Relaxed structures: P-6m2 WN(10-10) on P-42m AgIn5Se8(001)

8 cells of WN(10-10) on 2 of AgIn5Se8(001), with [1-210] along [010]; the film is strained by +2.1% and +0.6% in the plane and −0.8% along its normal. The learned potential PET-MAD placed the film on the substrate, for up to three pairs of terminations. DFT then relaxed up to 6 Å on each side of the interface, with the rest of the substrate held and the rest of the film rigid, and the same atoms of each slab alone.

The interface (4 Ag, 20 In, 40 N, 32 Se and 40 W atoms), relaxed in r2SCAN+rVV10:
136
Lattice="0 5.8092 0 -11.6184 0 0 0 0 48" pbc="T T F"
Ag -0.003 0.003 6.83
Se -7.252 1.457 6.968
Se -1.731 1.735 7.027
Se -9.887 4.085 7.026
Se -4.375 4.37 6.963
In -8.605 0.021 8.525
In -5.807 2.91 8.469
In -3.013 5.795 8.522
In -11.617 2.909 8.572
Se -10.284 1.287 10.2
Se -4.516 1.35 10.222
Se -7.105 4.465 10.224
Se -1.339 4.527 10.2
In -8.714 2.905 11.534
In -2.905 2.905 11.534
Se -7.115 1.306 12.841
Se -1.306 1.306 12.841
Se -10.313 4.504 12.841
Se -4.504 4.504 12.841
In -8.714 0 14.522
In -2.905 0 14.522
In -5.809 2.905 14.522
In 0 2.905 14.522
Se -10.017 1.601 16.037
Se -4.208 1.601 16.037
Se -7.41 4.208 16.037
Se -1.601 4.208 16.037
Ag -5.809 0 17.4
Ag 0 0 17.4
Se -7.41 1.601 18.764
Se -1.601 1.601 18.764
Se -10.017 4.208 18.764
Se -4.208 4.208 18.764
In -8.714 0 20.279
In -2.905 0 20.279
In -5.809 2.905 20.279
In 0 2.905 20.279
Se -10.313 1.306 21.96
Se -4.504 1.306 21.96
Se -7.115 4.504 21.96
Se -1.306 4.504 21.96
In -8.714 2.905 23.267
In -2.905 2.905 23.267
Se -7.141 1.268 24.577
Se -1.287 1.352 24.585
Se -10.329 4.46 24.585
Se -4.478 4.54 24.578
In -5.81 2.904 26.177
In -8.798 0.019 26.263
In -2.82 5.791 26.262
In -11.616 2.904 26.351
Se -4.092 1.734 27.702
Se -7.526 4.075 27.703
Se -10.177 1.429 27.84
Se -1.438 4.381 27.836
Ag -5.809 0 28.299
N -2.902 0.001 30.668
N -8.718 2.903 30.683
N -5.812 2.9 30.671
N -2.906 2.898 30.684
N -0.003 2.9 30.666
N -8.722 5.8 30.668
N -5.812 5.805 30.667
N -0.003 5.805 30.68
W -10.174 1.451 31.332
W -1.449 4.351 31.332
W -7.268 1.449 31.39
W -1.454 1.442 31.374
W -4.343 1.467 31.356
W -7.28 4.336 31.356
W -10.169 4.36 31.374
W -4.355 4.354 31.39
N -8.812 1.447 33.001
N -5.728 1.447 33.001
N -2.964 1.448 33.007
N -11.555 1.45 32.998
N -8.658 4.354 33.007
N -5.894 4.355 33.001
N -2.812 4.355 33.001
N -0.069 4.351 32.998
W -7.265 2.823 33.749
W -7.266 0.074 33.752
W -1.452 0.063 33.76
W -1.453 2.835 33.759
W -10.172 2.966 33.759
W -4.36 2.978 33.75
W -10.173 5.738 33.76
W -4.358 5.728 33.752
N -8.714 2.9 35.411
N -5.81 2.9 35.411
N -2.905 2.9 35.411
N -0.001 2.9 35.411
N -8.714 5.804 35.411
N -5.81 5.804 35.411
N -2.905 5.804 35.411
N -0.001 5.804 35.411
W -10.164 1.449 36.217
W -7.259 1.449 36.217
W -4.355 1.449 36.217
W -1.45 1.449 36.217
W -10.164 4.354 36.217
W -7.259 4.354 36.217
W -4.355 4.354 36.217
W -1.45 4.354 36.217
N -11.615 1.45 37.84
N -8.71 1.45 37.84
N -5.806 1.45 37.84
N -2.901 1.45 37.84
N -11.615 4.355 37.84
N -8.71 4.355 37.84
N -5.806 4.355 37.84
N -2.901 4.355 37.84
W -10.152 2.903 38.676
W -7.247 2.903 38.676
W -4.343 2.903 38.676
W -1.438 2.903 38.676
W -10.152 5.807 38.676
W -7.247 5.807 38.676
W -4.343 5.807 38.676
W -1.438 5.807 38.676
N -11.608 2.903 40.318
N -8.704 2.903 40.318
N -5.799 2.903 40.318
N -2.894 2.903 40.318
N -11.608 5.807 40.318
N -8.704 5.807 40.318
N -5.799 5.807 40.318
N -2.894 5.807 40.318
W -10.161 1.449 41.006
W -7.256 1.449 41.006
W -4.352 1.449 41.006
W -1.447 1.449 41.006
W -10.161 4.354 41.006
W -7.256 4.354 41.006
W -4.352 4.354 41.006
W -1.447 4.354 41.006

The strained slab of P-6m2 WN(10-10) alone (40 N and 40 W atoms), relaxed in r2SCAN+rVV10:
80
Lattice="0 5.8092 0 -11.6184 0 0 0 0 24" pbc="T T F"
N -8.723 2.903 6.814
N -5.818 2.903 6.813
N -2.914 2.903 6.814
N -0.009 2.903 6.814
N -8.723 5.808 6.814
N -5.818 5.807 6.814
N -2.913 5.807 6.814
N -0.009 5.808 6.813
W -10.175 1.457 7.513
W -7.27 1.458 7.512
W -4.365 1.457 7.513
W -1.461 1.459 7.512
W -10.175 4.362 7.512
W -7.27 4.362 7.513
W -4.365 4.362 7.512
W -1.461 4.363 7.513
N -8.721 1.449 9.155
N -5.82 1.449 9.155
N -2.911 1.449 9.155
N -0.01 1.449 9.155
N -8.724 4.354 9.155
N -5.815 4.354 9.155
N -2.915 4.354 9.155
N -0.007 4.354 9.155
W -10.176 2.899 9.918
W -7.271 2.903 9.918
W -4.367 2.897 9.918
W -1.462 2.902 9.918
W -10.176 5.805 9.918
W -7.271 5.802 9.918
W -4.366 5.807 9.918
W -1.462 5.802 9.918
N -8.721 2.902 11.568
N -5.817 2.902 11.568
N -2.912 2.902 11.568
N -0.008 2.902 11.568
N -8.721 5.807 11.568
N -5.817 5.807 11.568
N -2.912 5.807 11.568
N -0.008 5.807 11.568
W -10.171 1.452 12.374
W -7.266 1.452 12.374
W -4.362 1.452 12.374
W -1.457 1.452 12.374
W -10.171 4.356 12.374
W -7.266 4.356 12.374
W -4.362 4.356 12.374
W -1.457 4.356 12.374
N -8.717 1.453 13.997
N -5.813 1.453 13.997
N -2.908 1.453 13.997
N -0.003 1.453 13.997
N -8.717 4.358 13.997
N -5.813 4.358 13.997
N -2.908 4.358 13.997
N -0.003 4.358 13.997
W -10.159 0.001 14.833
W -7.255 0.001 14.833
W -4.35 0.001 14.833
W -1.445 0.001 14.833
W -10.159 2.905 14.833
W -7.255 2.905 14.833
W -4.35 2.905 14.833
W -1.445 2.905 14.833
N -11.615 0.001 16.475
N -8.711 0.001 16.475
N -5.806 0.001 16.475
N -2.901 0.001 16.475
N -11.615 2.906 16.475
N -8.711 2.906 16.475
N -5.806 2.906 16.475
N -2.901 2.906 16.475
W -10.168 1.452 17.163
W -7.263 1.452 17.163
W -4.359 1.452 17.163
W -1.454 1.452 17.163
W -10.168 4.356 17.163
W -7.263 4.356 17.163
W -4.359 4.356 17.163
W -1.454 4.356 17.163
